Relaxed surfaces of HfZr (P-6m2)

Miller indices refer to the conventional cell with roughly a = 5.0 Å, c = 6.2 Å. A slab's termination, or an adsorbate's site, needn't be the most stable one. Unless it was free, the lattice is the bulk crystal's, which may come from another functional.

A (10-11) slab (12 Hf and 12 Zr atoms), relaxed in r2SCAN with the first 10 atoms held:
24
Lattice="5.0008 0 0 2.5004 7.5901 0 0 0 28.0409" pbc="T T F"
Hf 2.5 1.381 11.362
Zr 2.5 6.855 11.649
Zr 5.001 6.031 12.835
Hf 2.5 3.915 13.122
Hf 5.001 1.824 13.428
Zr 2.5 1.001 14.613
Hf 2.5 6.5 14.918
Zr 5.001 4.384 15.206
Zr 2.5 3.56 16.392
Hf 5.001 1.444 16.679
Zr 2.5 6.17 7.541
Zr 2.5 1.612 8.026
Hf 5.001 3.849 8.031
Zr 5.001 0.961 9.324
Hf 5.001 6.441 9.488
Hf 2.5 4.338 9.798
Zr 5.001 3.484 11.109
Hf 5.001 6.925 16.921
Zr 2.5 6.11 18.242
Hf 5.001 3.98 18.542
Zr 2.5 1.844 18.695
Hf 5.001 6.571 20.004
Zr 5.001 1.29 20.07
Hf 2.5 4.216 20.425

A (10-12) slab (15 Hf and 15 Zr atoms), relaxed in r2SCAN with the first 6 atoms held:
30
Lattice="5.0008 0 0 0 10.6713 0 0 0 25.962" pbc="T T F"
Hf 2.5 2.469 12.559
Zr 0 7.805 12.559
Hf 0 4.542 12.968
Hf 2.5 9.896 12.994
Zr 0 1.298 13.403
Zr 2.5 6.633 13.403
Zr 0 4.169 7.529
Hf 2.5 9.502 7.552
Hf 0 0.946 8.033
Hf 2.5 6.302 8.044
Zr 2.5 3 8.308
Zr 0 8.36 8.325
Zr 2.5 0.648 10.049
Hf 0 6.001 10.028
Hf 0 2.741 10.432
Hf 2.5 8.056 10.428
Zr 2.5 4.822 10.877
Zr 0 10.163 10.889
Zr 2.5 4.273 15.061
Hf 0 9.614 15.065
Hf 2.5 1.019 15.533
Hf 0 6.37 15.549
Zr 0 3.125 15.926
Zr 2.5 8.462 15.921
Zr 0 0.744 17.625
Hf 2.5 6.106 17.587
Hf 2.5 2.827 17.916
Hf 0 8.119 17.919
Zr 0 4.94 18.477
Zr 2.5 10.276 18.457

A (21-31) slab (21 Hf and 21 Zr atoms), relaxed in r2SCAN with the first 18 atoms held:
42
Lattice="7.9913 0 0 0.168 10.67 0 0 0 25.5547" pbc="T T F"
Zr 1.733 5.958 10.666
Hf 2.094 2.707 10.802
Zr 2.599 10.109 10.93
Zr 4.164 7.74 11.458
Hf 4.501 4.472 11.586
Hf 4.862 1.221 11.722
Zr 6.595 9.523 12.25
Hf 6.956 6.272 12.386
Zr 7.293 3.004 12.513
Zr 0.866 0.635 13.041
Hf 1.371 8.037 13.169
Hf 1.733 4.786 13.305
Zr 3.297 2.418 13.833
Hf 3.827 9.837 13.969
Zr 4.164 6.568 14.097
Zr 5.728 4.2 14.624
Hf 6.065 0.932 14.752
Hf 6.595 8.351 14.888
Zr 0.174 9.69 7.634
Zr 0.77 2.989 7.93
Hf 0.523 6.294 7.917
Zr 2.37 0.631 8.388
Hf 3.214 4.764 8.591
Hf 2.808 8.046 8.555
Zr 4.923 2.313 9.025
Zr 5.655 6.561 9.341
Hf 5.397 9.795 9.375
Zr 7.213 4.233 9.855
Hf 7.624 0.988 9.986
Hf 0.142 8.365 10.143
Zr 0.21 5.954 15.403
Hf 0.537 2.663 15.559
Zr 1.076 10.094 15.683
Hf 2.936 4.506 16.187
Zr 2.693 7.784 16.23
Hf 3.208 1.311 16.473
Hf 5.529 6.274 16.992
Zr 5.139 9.577 17.024
Zr 5.768 2.998 17.162
Hf 7.819 8.029 17.622
Zr 7.47 0.735 17.671
Hf 0.13 4.613 17.885

A (11-20) slab (15 Hf and 15 Zr atoms), relaxed in r2SCAN:
30
Lattice="6.2333 0 0 0 8.6616 0 0 0 25.0015" pbc="T T F"
Zr 0 2.85 7.507
Zr 3.117 2.895 7.514
Hf 0 5.806 7.549
Zr 3.117 5.815 7.493
Hf 1.543 8.647 7.721
Hf 4.691 8.647 7.721
Hf 1.547 4.324 9.897
Hf 4.687 4.324 9.897
Hf 0 1.453 10.005
Zr 3.117 1.464 9.994
Zr 0 7.206 10.017
Zr 3.117 7.201 10
Hf 1.548 0 12.501
Hf 4.685 0 12.501
Zr 0 2.916 12.501
Zr 3.117 2.914 12.501
Hf 0 5.744 12.501
Zr 3.117 5.749 12.501
Hf 0 1.453 14.996
Zr 3.117 1.464 15.008
Zr 0 7.206 14.984
Zr 3.117 7.201 15.002
Hf 1.547 4.324 15.104
Hf 4.687 4.324 15.104
Hf 1.543 8.647 17.28
Hf 4.691 8.647 17.28
Zr 0 2.85 17.495
Zr 3.117 2.895 17.487
Hf 0 5.806 17.453
Zr 3.117 5.815 17.509

A (10-11) slab (12 Hf and 12 Zr atoms), relaxed in r2SCAN with the first 10 atoms held:
24
Lattice="5.0008 0 0 2.5004 7.5901 0 0 0 28.0409" pbc="T T F"
Hf 2.5 3.915 11.344
Hf 5.001 1.824 11.649
Zr 2.5 1.001 12.835
Hf 2.5 6.5 13.14
Zr 5.001 4.384 13.428
Zr 2.5 3.56 14.613
Hf 5.001 1.444 14.901
Hf 5.001 6.943 15.206
Zr 2.5 6.12 16.392
Hf 5.001 4.029 16.697
Zr 5.001 1.181 7.537
Hf 5.001 6.398 8.012
Hf 2.5 4.162 8.052
Zr 5.001 3.527 9.336
Hf 2.5 1.431 9.481
Zr 2.5 6.898 9.791
Zr 5.001 6.043 11.109
Zr 2.5 1.902 16.92
Zr 5.001 1.063 18.246
Hf 5.001 6.499 18.55
Hf 2.5 4.424 18.682
Hf 2.5 1.547 20.009
Zr 5.001 3.8 20.044
Zr 2.5 6.764 20.477

A (21-31) slab (21 Hf and 21 Zr atoms), relaxed in r2SCAN with the first 18 atoms held:
42
Lattice="7.9913 0 0 0.168 10.67 0 0 0 25.5547" pbc="T T F"
Zr 4.164 7.74 10.666
Hf 4.501 4.472 10.794
Hf 4.862 1.221 10.93
Zr 6.595 9.523 11.458
Hf 6.956 6.272 11.594
Zr 7.293 3.004 11.722
Zr 0.866 0.635 12.25
Hf 1.371 8.037 12.378
Hf 1.733 4.786 12.513
Zr 3.297 2.418 13.041
Hf 3.827 9.837 13.177
Zr 4.164 6.568 13.305
Zr 5.728 4.2 13.833
Hf 6.065 0.932 13.961
Hf 6.595 8.351 14.097
Zr 0.168 5.983 14.624
Hf 0.529 2.732 14.76
Zr 1.034 10.133 14.888
Zr 2.438 0.831 7.625
Hf 3.197 4.752 7.94
Hf 2.917 8.054 7.928
Zr 4.823 2.406 8.378
Zr 5.64 6.527 8.558
Hf 5.25 9.835 8.564
Zr 7.379 4.095 9.006
Hf 8.072 8.349 9.345
Hf 7.63 0.895 9.361
Zr 1.655 6.004 9.879
Hf 2.078 2.783 9.981
Zr 2.566 10.161 10.137
Zr 2.634 7.721 15.419
Hf 2.941 4.422 15.584
Hf 3.367 1.205 15.656
Hf 5.389 6.294 16.196
Zr 5.117 9.538 16.235
Zr 5.626 3.111 16.532
Zr 7.382 0.697 17.006
Hf 7.939 8.023 16.994
Hf 0.201 4.786 17.139
Hf 2.256 9.827 17.625
Zr 1.861 2.449 17.658
Zr 2.571 6.395 17.926

A (11-22) slab (18 Hf and 18 Zr atoms), relaxed in r2SCAN:
36
Lattice="7.9913 0 0 0 8.6616 0 0 0 26.6824" pbc="T T F"
Hf 3.52 0.005 7.864
Zr 0.843 1.427 8.498
Zr 4.916 2.807 8.518
Zr 0.805 7.206 8.477
Hf 4.906 5.884 8.58
Hf 2.225 4.325 9.445
Hf 6.105 0.005 9.47
Zr 7.354 2.867 10.398
Zr 7.35 5.799 10.42
Hf 3.288 1.465 10.478
Zr 3.255 7.215 10.491
Hf 4.566 4.325 11.277
Hf 0.464 8.659 11.409
Zr 5.737 1.465 12.378
Zr 1.736 2.905 12.369
Hf 1.74 5.735 12.373
Zr 5.73 7.202 12.379
Hf 6.962 4.328 13.32
Hf 2.93 8.659 13.362
Hf 0.16 1.404 14.309
Zr 4.162 2.871 14.304
Zr 4.155 5.796 14.304
Zr 0.165 7.235 14.314
Hf 1.436 4.329 15.273
Hf 5.326 8.656 15.405
Zr 6.637 2.885 16.192
Hf 6.604 5.796 16.204
Zr 2.541 1.468 16.263
Zr 2.538 7.198 16.285
Hf 3.787 4.336 17.212
Hf 7.667 8.656 17.238
Hf 4.986 1.553 18.102
Zr 1.096 2.875 18.206
Zr 1.057 5.758 18.184
Zr 4.976 7.138 18.164
Hf 6.372 4.336 18.818

A (20-23) slab (21 Hf and 21 Zr atoms), relaxed in r2SCAN with the first 18 atoms held:
42
Lattice="5.0008 0 0 2.5004 18.006 0 0 0 24.9948" pbc="T T F"
Zr 2.5 15.997 10.498
Hf 2.5 0.123 10.635
Zr 5.001 2.232 10.748
Hf 5.001 10.715 11.248
Hf 2.5 12.824 11.362
Zr 5.001 14.956 11.498
Zr 2.5 5.432 11.998
Hf 5.001 7.563 12.134
Zr 2.5 9.673 12.248
Hf 5.001 0.149 12.747
Hf 2.5 2.259 12.861
Zr 5.001 4.39 12.997
Zr 5.001 12.872 13.497
Hf 2.5 15.004 13.633
Zr 5.001 17.113 13.747
Hf 2.5 7.59 14.247
Hf 5.001 9.699 14.36
Zr 2.5 11.831 14.496
Zr 2.5 1.127 7.553
Zr 2.5 5.605 7.842
Hf 5.001 3.232 7.856
Hf 2.5 13.843 8.31
Zr 5.001 0.067 8.456
Hf 5.001 16.03 8.476
Zr 5.001 8.49 8.929
Zr 5.001 12.815 9.226
Hf 2.5 10.736 9.25
Hf 2.5 3.398 9.71
Hf 5.001 5.478 9.801
Zr 2.5 7.562 10.05
Zr 5.001 2.246 14.927
Hf 2.5 4.339 15.194
Zr 5.001 6.445 15.277
Hf 5.001 15.028 15.727
Hf 2.5 17.071 15.754
Zr 2.5 1.36 16.106
Zr 2.5 9.741 16.522
Hf 5.001 11.805 16.512
Zr 2.5 13.984 16.737
Hf 5.001 4.22 17.092
Hf 2.5 6.591 17.137
Zr 5.001 8.717 17.471

A (31-41) slab (27 Hf and 27 Zr atoms), relaxed in r2SCAN with the first 21 atoms held:
54
Lattice="7.9913 0 0 -2.9614 14.3226 0 0 0 25.5138" pbc="T T F"
Hf 0.168 8.859 10.937
Hf 2.262 13.952 11.038
Zr -0.698 4.704 11.134
Zr 2.599 10.718 11.527
Hf 7.63 1.47 11.622
Zr 1.733 6.563 11.723
Hf 5.03 12.577 12.117
Hf 2.094 3.347 12.218
Zr 4.164 8.422 12.313
Zr 2.431 0.113 12.706
Hf 4.501 5.188 12.802
Zr -1.397 10.281 12.903
Hf 4.862 1.972 13.296
Hf -1.035 7.065 13.397
Zr 1.034 12.14 13.493
Zr -0.698 3.831 13.886
Hf 1.371 8.906 13.981
Zr 3.465 13.999 14.082
Hf 1.733 5.69 14.475
Hf 3.827 10.783 14.577
Zr 0.866 1.536 14.672
Hf 3.709 2.751 7.837
Zr 5.739 7.973 7.788
Zr 0.932 13.879 8.15
Zr -0.036 9.891 8.253
Hf 5.986 4.661 8.352
Hf 6.374 1.441 8.629
Hf 0.395 6.621 8.803
Zr 2.518 11.587 8.827
Zr 0.809 3.287 9.194
Zr 5.1 13.366 9.317
Hf 2.886 8.381 9.424
Hf 3.239 5.177 9.664
Hf 5.337 10.238 9.906
Zr 2.345 1.004 9.953
Zr 5.682 7.023 10.392
Hf -0.193 12.123 10.426
Zr 4.843 2.866 10.576
Hf -1.777 12.612 15.135
Zr 3.346 3.397 15.205
Zr 4.135 7.64 15.196
Hf -1.254 9.409 15.578
Hf 3.689 0.168 15.726
Zr 5.795 5.313 15.828
Hf 6.092 2.01 16.167
Zr 0.28 7.056 16.532
Zr 0.749 11.493 16.471
Hf 3.496 13.074 16.732
Hf 0.661 3.819 16.787
Zr 2.406 9.173 16.88
Zr 1.035 0.405 17.34
Hf 2.951 5.646 17.252
Zr 5.174 10.872 17.402
Hf 3.213 2.375 17.796

A (11-24) slab (24 Hf and 24 Zr atoms), relaxed in r2SCAN:
48
Lattice="8.6616 0 0 0 11.7849 0 0 0 24.2839" pbc="T T F"
Zr 1.398 3.789 7.567
Zr 7.277 3.794 7.588
Zr 1.409 9.671 7.565
Hf 7.287 9.689 7.609
Hf 0.004 0.865 7.721
Hf 8.659 6.793 7.72
Zr 5.834 1.647 8.788
Zr 2.83 1.664 8.817
Hf 2.818 7.528 8.841
Zr 5.817 7.567 8.781
Hf 4.336 4.575 8.9
Hf 4.329 10.44 8.888
Hf 0 2.481 10.176
Zr 1.442 5.425 10.206
Hf 7.192 5.451 10.196
Hf 8.657 8.362 10.166
Zr 1.459 11.328 10.203
Zr 7.199 11.335 10.209
Hf 4.328 0.366 11.428
Hf 4.333 6.239 11.408
Hf 2.9 3.289 11.468
Zr 5.766 3.291 11.458
Zr 2.901 9.184 11.469
Zr 5.764 9.18 11.468
Zr 1.436 1.181 12.826
Hf 7.231 1.183 12.816
Zr 1.433 7.077 12.816
Zr 7.232 7.073 12.815
Hf 8.659 4.106 12.856
Hf 0.002 10.018 12.876
Hf 4.331 1.991 14.108
Zr 2.868 4.922 14.075
Zr 5.79 4.929 14.081
Hf 4.326 7.894 14.118
Hf 2.862 10.806 14.088
Zr 5.773 10.831 14.078
Hf 8.66 5.817 15.396
Hf 7.148 8.729 15.443
Hf 0.005 11.681 15.384
Zr 1.503 2.825 15.496
Zr 7.161 2.808 15.467
Zr 1.487 8.69 15.503
Hf 4.335 3.606 16.563
Hf 4.328 9.463 16.564
Zr 2.946 0.678 16.695
Zr 5.729 0.683 16.717
Hf 2.957 6.567 16.675
Zr 5.74 6.586 16.719

A (21-32) slab (48 Hf and 48 Zr atoms), relaxed in r2SCAN with the first 36 atoms held:
96
Lattice="11.7849 0 0 2.3498 15.809 0 0 0 26.5934" pbc="T T F"
Hf 1.175 4.741 11.848
Zr 7.067 4.741 11.848
Hf 2.35 12.645 11.848
Zr 8.242 12.645 11.848
Hf 11.654 7.733 12.082
Hf 5.778 7.755 12.096
Hf 12.829 15.638 12.082
Hf 6.953 15.66 12.096
Zr 3.297 2.843 12.331
Zr 9.189 2.843 12.331
Zr 4.472 10.748 12.331
Zr 10.364 10.748 12.331
Zr 2.823 6.953 13.297
Hf 8.716 6.953 13.297
Zr 3.998 14.858 13.297
Hf 9.891 14.858 13.297
Hf 6.235 2.042 13.531
Hf 0.359 2.064 13.545
Hf 7.41 9.946 13.531
Hf 1.534 9.968 13.545
Zr 4.945 5.056 13.78
Zr 10.838 5.056 13.78
Zr 6.12 12.961 13.78
Zr 12.013 12.961 13.78
Hf 3.297 1.262 14.746
Zr 9.189 1.262 14.746
Hf 4.472 9.166 14.746
Zr 10.364 9.166 14.746
Hf 1.991 4.254 14.98
Hf 7.9 4.276 14.995
Hf 3.166 12.159 14.98
Hf 9.075 12.181 14.995
Zr 6.594 7.269 15.229
Zr 12.486 7.269 15.229
Zr 7.769 15.173 15.229
Zr 13.661 15.173 15.229
Hf 4.349 13.885 7.621
Zr 10.27 13.873 7.592
Hf 0.772 1.073 8.02
Hf 6.695 1.093 8.023
Hf 1.903 9.032 8.044
Zr 6.59 12.043 8.025
Zr 12.462 12.013 8.028
Zr 5.386 4.275 8.065
Zr 11.275 4.294 8.065
Hf 7.81 9.042 8.051
Zr 3.717 0.331 8.895
Hf 9.601 0.35 8.929
Zr 4.97 8.173 8.92
Hf 10.855 8.181 8.938
Hf 8.301 3.284 9.241
Hf 3.645 11.286 9.151
Hf 9.505 11.267 9.156
Hf 2.43 3.292 9.254
Zr 1.25 6.275 9.415
Zr 7.144 6.268 9.41
Zr 2.296 14.244 9.444
Zr 8.209 14.256 9.439
Hf 5.39 2.581 10.356
Zr 11.284 2.601 10.357
Hf 6.597 10.442 10.416
Zr 12.496 10.443 10.424
Hf 4.159 5.56 10.598
Hf 10.065 5.591 10.592
Hf 5.304 13.427 10.581
Hf 11.206 13.442 10.588
Zr 1.662 0.641 10.899
Zr 7.552 0.653 10.906
Zr 2.882 8.559 10.854
Zr 8.762 8.562 10.86
Hf 12.026 11.374 16.142
Zr 4.9 3.475 16.2
Hf 10.824 3.489 16.183
Zr 6.132 11.343 16.167
Hf 3.662 6.528 16.26
Hf 9.516 6.486 16.277
Hf 4.834 14.343 16.447
Hf 10.702 14.31 16.461
Zr 2.39 9.473 16.718
Zr 1.242 1.6 16.76
Zr 7.135 1.598 16.772
Zr 8.265 9.459 16.753
Hf 7.742 13.568 17.544
Hf 4.124 0.846 17.603
Hf 10.018 0.874 17.613
Zr 13.669 13.579 17.573
Hf 5.253 8.637 17.733
Hf 11.146 8.674 17.708
Hf 6.126 5.68 17.76
Zr 11.879 5.653 17.888
Zr 9.972 11.734 18.048
Zr 4.085 11.771 18.038
Zr 8.718 4.193 18.086
Zr 2.819 4.27 18.086
Hf 2.169 7.395 18.637
Zr 8.196 7.412 18.786

A (20-23) slab (21 Hf and 21 Zr atoms), relaxed in r2SCAN with the first 18 atoms held:
42
Lattice="5.0008 0 0 2.5004 18.006 0 0 0 24.9948" pbc="T T F"
Hf 2.5 13.839 10.498
Hf 5.001 15.949 10.612
Zr 5.001 0.075 10.748
Zr 5.001 8.557 11.248
Hf 2.5 10.688 11.384
Zr 5.001 12.798 11.498
Hf 2.5 3.274 11.998
Hf 5.001 5.384 12.111
Zr 2.5 7.515 12.248
Zr 2.5 15.997 12.747
Hf 2.5 0.123 12.883
Zr 5.001 2.232 12.997
Hf 5.001 10.715 13.497
Hf 2.5 12.824 13.611
Zr 5.001 14.956 13.747
Zr 2.5 5.432 14.247
Hf 5.001 7.563 14.383
Zr 2.5 9.673 14.496
Hf 5.001 16.972 7.576
Hf 5.001 1.075 7.841
Zr 2.5 3.477 7.832
Zr 2.5 11.691 8.304
Hf 5.001 13.886 8.484
Zr 2.5 15.936 8.469
Hf 5.001 6.323 8.948
Hf 2.5 8.556 9.24
Zr 5.001 10.636 9.202
Zr 2.5 1.252 9.707
Hf 5.001 3.346 9.794
Zr 2.5 5.401 10.061
Hf 5.001 0.112 14.916
Hf 2.5 2.15 15.192
Zr 5.001 4.278 15.285
Hf 2.5 14.947 15.746
Zr 5.001 12.85 15.762
Zr 5.001 17.191 16.099
Hf 2.5 7.593 16.488
Hf 5.001 9.606 16.522
Zr 2.5 11.826 16.719
Zr 5.001 2.036 17.135
Hf 2.5 4.449 17.139
Zr 5.001 6.553 17.486
